Relaxed surfaces of ScHf2Ta3C6 (C2/m)

Miller indices refer to the conventional cell with roughly a = 5.5 Å, b = 9.6 Å, c = 5.6 Å, beta = 109.5°. A slab's termination, or an adsorbate's site, needn't be the most stable one. Unless it was free, the lattice is the bulk crystal's, which may come from another functional.

A (131) slab (30 C, 10 Hf, 5 Sc and 15 Ta atoms), relaxed in r2SCAN:
60
Lattice="7.19 0 0 -2.9073 8.5978 0 0 0 24.1643" pbc="T T F"
C 0.377 2.479 7.519
Sc -0.416 4.676 7.531
C 1.817 5.37 7.522
C 3.226 8.23 7.493
C 3.148 1.114 7.557
Hf 5.349 1.809 7.609
C 4.556 3.98 7.558
C -1.194 6.867 7.567
Hf 1.02 7.542 7.612
Ta 1.037 0.375 7.715
Ta 2.468 3.246 7.7
Ta 3.895 6.111 7.709
C 2.491 3.23 9.748
C 1.074 0.367 9.763
C 5.302 1.841 9.797
C -0.465 4.702 9.818
C 3.923 6.09 9.762
Ta -1.138 6.798 9.848
C 0.959 7.562 9.8
Ta 3.214 1.089 9.871
Hf 0.279 2.552 9.859
Ta 4.647 3.967 9.861
Hf 1.701 5.405 9.859
Sc 3.145 8.269 9.86
C 3.2 1.084 12.048
C 4.633 3.959 12.046
C -1.134 6.823 12.038
Hf 1.013 0.392 12.078
Ta 5.309 1.823 12.063
C 0.247 2.554 12.118
Sc 2.44 3.256 12.082
Ta -0.429 4.689 12.102
C 1.68 5.429 12.117
Hf 3.868 6.121 12.086
Ta 0.986 7.555 12.082
C 3.107 8.287 12.126
Hf 3.179 1.108 14.305
C 5.346 1.811 14.346
Ta 0.233 2.546 14.304
Hf 4.601 3.961 14.305
Ta 1.666 5.424 14.294
Sc -1.172 6.841 14.304
Ta 3.11 8.312 14.316
C 0.957 0.422 14.402
C 2.389 3.282 14.417
C -0.422 4.672 14.367
C 3.807 6.146 14.401
C 1.014 7.549 14.364
Ta 3.843 6.138 16.449
Ta 0.985 0.401 16.455
Ta 2.413 3.267 16.464
C 3.063 1.142 16.642
Sc 5.296 1.837 16.633
C 0.324 2.533 16.606
C 4.503 4.034 16.645
Hf -0.469 4.703 16.555
C 1.732 5.398 16.608
Hf 0.953 7.568 16.553
C 3.167 8.244 16.598
C -1.253 6.88 16.671

A (10-1) slab (30 C, 10 Hf, 5 Sc and 15 Ta atoms), relaxed in r2SCAN:
60
Lattice="6.4378 0 0 0 9.6083 0 0 0 24.1594" pbc="T T F"
C 1.671 0 7.487
C 1.686 3.188 7.522
Sc 6.434 4.804 7.529
C 1.686 6.421 7.522
C 4.779 0 7.566
Hf 0.002 1.603 7.61
C 4.757 3.188 7.556
C 4.757 6.42 7.556
Hf 0.002 8.005 7.61
Ta 3.214 1.601 7.714
Ta 3.219 4.804 7.693
Ta 3.214 8.008 7.714
C 3.244 4.804 9.744
C 3.252 1.604 9.763
C 6.377 1.607 9.8
C 6.383 4.804 9.814
C 3.252 8.004 9.763
C 6.377 8.001 9.8
Sc 1.579 0 9.861
Ta 4.843 0 9.854
Hf 1.567 3.211 9.856
Ta 4.845 3.233 9.862
Hf 1.567 6.398 9.856
Ta 4.845 6.376 9.862
C 4.832 0 12.036
C 4.838 3.196 12.043
C 4.838 6.412 12.043
C 1.541 0 12.123
Hf 3.187 1.605 12.08
Ta 6.406 1.588 12.08
C 1.536 3.196 12.116
Sc 3.187 4.804 12.08
Ta 6.406 4.804 12.08
C 1.536 6.412 12.116
Hf 3.187 8.003 12.08
Ta 6.406 8.02 12.08
Ta 1.531 0 14.305
Sc 4.794 0 14.298
Ta 1.528 3.233 14.298
Hf 4.806 3.211 14.304
C 6.429 4.804 14.345
Ta 1.528 6.376 14.298
Hf 4.806 6.398 14.304
C 3.122 1.604 14.396
C 6.434 1.607 14.359
C 3.13 4.804 14.415
C 3.122 8.004 14.396
C 6.434 8.001 14.359
Ta 3.16 1.601 16.445
Ta 3.16 8.008 16.445
Hf 6.372 1.603 16.549
Ta 3.155 4.804 16.466
Hf 6.372 8.005 16.549
C 1.595 0 16.594
C 1.616 3.188 16.604
C 4.688 3.188 16.637
Sc 6.377 4.804 16.63
C 1.616 6.42 16.604
C 4.688 6.421 16.637
C 4.703 0 16.672
